Relaxed surfaces of Ba2PtH4 (I4/mmm)

Miller indices refer to the conventional cell with roughly a = 4.1 Å, c = 14.5 Å. A slab's termination, or an adsorbate's site, needn't be the most stable one. Unless it was free, the lattice is the bulk crystal's, which may come from another functional.

A (103) slab (8 Ba, 16 H and 4 Pt atoms), relaxed in r2SCAN+rVV10:
28
Lattice="4.0696 0 0 -2.0348 9.4388 0 0 0 27.254" pbc="T T F"
H 0 6.796 7.94
H 2.035 0.404 8.084
Ba 0 4.224 8.772
Ba 2.035 8.165 9.033
Pt 2.035 1.629 9.189
H 2.035 5.561 9.609
H 2.035 2.913 10.242
H 0 7.119 10.79
H 0 4.316 11.276
Ba 0 1.712 11.835
Pt 0 8.299 11.953
Ba 2.035 5.552 12.281
H 2.035 3.022 12.857
H 2.035 0.029 13.128
H 0 4.6 14.126
H 0 1.607 14.397
Ba 2.035 8.515 14.973
Pt 0 5.769 15.301
Ba 2.035 2.917 15.419
H 2.035 0.313 15.978
H 0 6.949 16.464
H 0 1.716 17.012
H 2.035 8.506 17.645
Pt 0 3 18.065
Ba 2.035 5.903 18.221
Ba 2.035 0.405 18.482
H 0 4.225 19.17
H 0 7.272 19.314

A (102) slab (12 Ba, 24 H and 6 Pt atoms), relaxed in r2SCAN+rVV10:
42
Lattice="4.0696 0 0 0 16.5395 0 0 0 26.2868" pbc="T T F"
H 0 11.013 7.897
Ba 2.035 14.508 7.985
H 0 16.049 8.166
H 0 8.07 8.447
Pt 0 12.315 8.908
Ba 2.035 9.6 9.262
H 2.035 1.998 9.735
Ba 0 5.697 9.781
H 0 13.683 9.848
H 2.035 7.211 10.31
H 2.035 15.475 10.276
Pt 2.035 3.339 10.698
Ba 0 0.498 10.876
H 0 9.155 11.197
H 2.035 4.741 11.583
Ba 2.035 13.072 11.63
H 0 6.349 12.179
Pt 0 10.439 12.246
H 0 14.684 12.176
Ba 2.035 7.813 12.923
H 2.035 0.083 12.972
H 0 11.709 13.315
Ba 0 3.978 13.364
Pt 2.035 1.352 14.04
H 2.035 5.442 14.108
H 2.035 13.647 14.111
H 0 7.051 14.704
Ba 0 15.259 14.656
H 2.035 2.637 15.089
Ba 2.035 11.294 15.41
Pt 0 8.453 15.588
H 0 4.58 15.977
H 0 12.856 16.01
H 2.035 14.648 16.439
Ba 2.035 6.095 16.506
H 0 9.794 16.551
Ba 0 2.192 17.025
Pt 2.035 16.017 17.378
H 2.035 3.722 17.84
H 2.035 12.282 18.121
Ba 0 13.823 18.302
H 2.035 0.778 18.39

A (101) slab (8 Ba, 16 H and 4 Pt atoms), relaxed in r2SCAN+rVV10:
28
Lattice="4.0696 0 0 -2.0348 7.4811 0 0 0 30.3822" pbc="T T F"
H 0 2.004 7.841
Ba 2.035 0.452 8.062
H 2.035 4.627 8.797
Pt 2.035 6.108 9.511
H 0 0.172 10.123
H 2.035 1.9 10.077
Ba 0 3.499 10.346
Ba 2.035 0 11.975
H 0 1.649 12.211
H 2.035 3.572 12.403
Pt 2.035 5.072 13.103
H 2.035 6.563 13.833
H 2.035 1.202 14.249
Ba 0 2.826 14.5
Ba 0 6.602 15.883
H 0 0.744 16.133
H 2.035 2.865 16.549
Pt 2.035 4.356 17.279
H 2.035 5.855 17.979
H 2.035 0.298 18.171
Ba 0 1.946 18.407
Ba 0 5.928 20.036
H 0 0.047 20.305
H 2.035 1.775 20.259
Pt 2.035 3.319 20.871
H 2.035 4.801 21.586
Ba 0 1.494 22.32
H 0 7.424 22.541

A (116) slab (12 Ba, 24 H and 6 Pt atoms), relaxed in r2SCAN+rVV10:
42
Lattice="5.7553 0 0 0 11.2407 0 0 0 27.5587" pbc="T T F"
H 0 8.432 8.168
Ba 0 1.64 8.931
H 1.373 3.765 9.053
H 4.383 3.765 9.053
Pt 0 9.482 9.436
Ba 0 5.963 9.513
H 2.878 6.063 9.821
Ba 2.878 10.284 10.658
H 0 10.58 10.684
H 1.544 1.435 10.837
H 4.211 1.435 10.837
Ba 2.878 3.648 11.242
Pt 2.878 6.997 11.181
H 0 3.809 11.439
H 2.878 8.001 12.502
Ba 0 8.312 12.602
Pt 0 4.793 12.78
H 1.484 10.433 12.823
H 4.271 10.433 12.823
Ba 0 1.297 13.022
H 2.878 1.634 13.437
H 0 5.758 14.122
Ba 2.878 6.095 14.537
H 1.393 8.2 14.735
H 4.362 8.2 14.735
Pt 2.878 2.6 14.779
Ba 2.878 10.321 14.956
H 0 10.632 15.057
H 2.878 3.583 16.12
Ba 0 3.744 16.316
Pt 0 0.395 16.378
H 1.333 5.957 16.722
H 4.422 5.957 16.722
H 2.878 8.053 16.875
Ba 0 8.349 16.901
H 0 1.33 17.738
Ba 2.878 1.429 18.046
Pt 2.878 9.151 18.123
H 1.505 3.628 18.506
H 4.25 3.628 18.506
Ba 2.878 5.752 18.628
H 2.878 10.201 19.391
